Relaxed crystal structures

SrSiO3 (P-1), relaxed in PBE0:
{"group": "P-1", "cell": {"a": 6.964, "b": 6.978, "c": 9.744, "alpha": 69.17, "beta": 83.43, "gamma": 75.27}, "sites": [["Sr", "2i", 0.082, 0.4076, 0.3392], ["Sr", "2i", 0.2387, 0.252, 0.9969], ["Sr", "2i", 0.414, 0.765, 0.3461], ["Si", "2i", 0.0404, 0.0197, 0.7056], ["Si", "2i", 0.2687, 0.7689, 0.9781], ["Si", "2i", 0.3802, 0.6672, 0.7065], ["O", "2i", 0.0359, 0.7386, 0.3926], ["O", "2i", 0.1349, 0.6024, 0.0563], ["O", "2i", 0.1398, 0.0982, 0.2605], ["O", "2i", 0.1344, 0.9929, 0.8626], ["O", "2i", 0.2279, 0.897, 0.623], ["O", "2i", 0.2704, 0.4787, 0.7372], ["O", "2i", 0.3832, 0.8361, 0.0801], ["O", "2i", 0.4309, 0.3672, 0.4004], ["O", "2i", 0.4364, 0.6871, 0.8604]]}

SrZrO3 (Pnma), relaxed in PBE0:
{"group": "Pnma", "cell": {"a": 5.827, "b": 8.193, "c": 5.779}, "sites": [["Sr", "4c", 0.0298, 0.25, 0.4936], ["Zr", "4a", 0, 0, 0], ["O", "4c", 0.4815, 0.25, 0.573], ["O", "8d", 0.2149, 0.5384, 0.7147]]}

LiTaO3 (R3c), relaxed in PBE0:
{"group": "R3c", "cell": {"a": 5.137, "c": 13.787}, "sites": [["Li", "6a", 0, 0, 0], ["Ta", "6a", 0, 0, 0.2175], ["O", "18b", 0.0488, 0.3434, 0.2865]]}

MgHfO3 (R-3), relaxed in PBE0:
{"group": "R-3", "cell": {"a": 5.309, "c": 14.124}, "sites": [["Mg", "6c", 0, 0, 0.3554], ["Hf", "6c", 0, 0, 0.144], ["O", "18f", 0.3027, 0.0061, 0.2484]]}

InAsO3 (R3m), relaxed in PBE0:
{"group": "R3m", "cell": {"a": 5.8, "c": 8.02}, "sites": [["In", "3a", 0, 0, 0], ["As", "3a", 0, 0, 0.3538], ["O", "9b", 0.1885, 0.8115, 0.8903]]}

InAsO3 (Pnma), relaxed in PBE0:
{"group": "Pnma", "cell": {"a": 6.119, "b": 7.903, "c": 5.158}, "sites": [["In", "4b", 0, 0, 0.5], ["As", "4c", 0.0133, 0.25, 0.9787], ["O", "4c", 0.0621, 0.25, 0.3209], ["O", "8d", 0.1809, 0.0767, 0.867]]}
